Relaxed surfaces of MgZnTeSe (R3m)

Miller indices refer to the conventional cell with roughly a = 4.3 Å, c = 21.1 Å. A slab's termination, or an adsorbate's site, needn't be the most stable one. Unless it was free, the lattice is the bulk crystal's, which may come from another functional.

A (01-18) slab (7 Mg, 7 Se, 7 Te and 7 Zn atoms), relaxed in r2SCAN+rVV10 with the first 12 atoms held:
28
Lattice="4.2627 0 0 0 12.0442 0 0 0 27.2845" pbc="T T F"
Zn 0 11.865 11.414
Te 2.131 1.354 11.453
Se 2.131 7.432 11.532
Mg 0 5.986 11.617
Zn 2.131 8.848 13.541
Te 0 10.381 13.58
Mg 2.131 2.969 13.744
Se 0 4.414 13.659
Zn 0 5.83 15.668
Te 2.131 7.363 15.707
Se 2.131 1.397 15.786
Mg 0 11.996 15.871
Te 2.131 7.568 6.989
Se 2.131 1.44 7.179
Zn 0 6.335 7.705
Mg 0 0.308 7.829
Zn 2.131 2.791 9.18
Te 0 4.347 9.343
Mg 2.131 8.947 9.411
Se 0 10.4 9.448
Te 0 4.289 17.82
Zn 2.131 2.732 17.876
Se 0 10.426 17.897
Mg 2.131 8.977 18.044
Zn 0 0.189 19.464
Mg 0 6.384 19.6
Se 2.131 7.563 20.142
Te 2.131 1.42 20.171

A (11-20) slab (7 Mg, 7 Se, 7 Te and 7 Zn atoms), relaxed in r2SCAN+rVV10:
28
Lattice="7.3627 0 0 -2.468 6.9586 0 0 0 27.1082" pbc="T T F"
Te 2.169 6.046 6.893
Se -0.138 2.596 7.097
Zn 1.933 3.608 7.639
Mg 7.035 0.165 7.67
Zn 1.087 6.805 9.158
Te 3.56 2.487 9.292
Mg -1.178 3.448 9.252
Se -1.254 6.018 9.343
Se -0.045 2.542 11.414
Zn 2.277 3.357 11.429
Te 2.322 5.993 11.381
Mg -2.388 6.925 11.468
Te 3.556 2.507 13.554
Mg -1.161 3.433 13.554
Se -1.234 6.005 13.554
Zn 1.082 6.836 13.554
Mg -2.388 6.925 15.64
Se -0.045 2.542 15.694
Zn 2.277 3.357 15.679
Te 2.322 5.993 15.727
Te 3.56 2.487 17.816
Se -1.254 6.018 17.765
Mg -1.178 3.448 17.856
Zn 1.087 6.805 17.95
Mg 7.035 0.165 19.438
Zn 1.933 3.608 19.469
Se -0.138 2.596 20.011
Te 2.169 6.046 20.215

A (10-14) slab (5 Mg, 5 Se, 5 Te and 5 Zn atoms), relaxed in r2SCAN+rVV10 with the first 10 atoms held:
20
Lattice="4.2627 0 0 0 8.5076 0 0 0 29.2314" pbc="T T F"
Te 2.131 4.088 11.649
Se 2.131 8.421 11.593
Mg 0 0.002 13.038
Zn 0 4.054 13.182
Se 0 2.049 14.604
Te 0 6.224 14.66
Mg 2.131 2.138 16.049
Zn 2.131 6.189 16.193
Se 2.131 4.185 17.615
Te 2.131 8.36 17.671
Zn 0 8.358 8.422
Te 0 2.262 8.533
Se 0 6.125 8.575
Zn 2.131 1.951 10.142
Mg 2.131 6.317 10.05
Zn 0 8.385 19.116
Mg 0 4.235 19.24
Se 0 6.486 20.707
Te 0 1.776 20.911
Mg 2.131 8.196 20.989
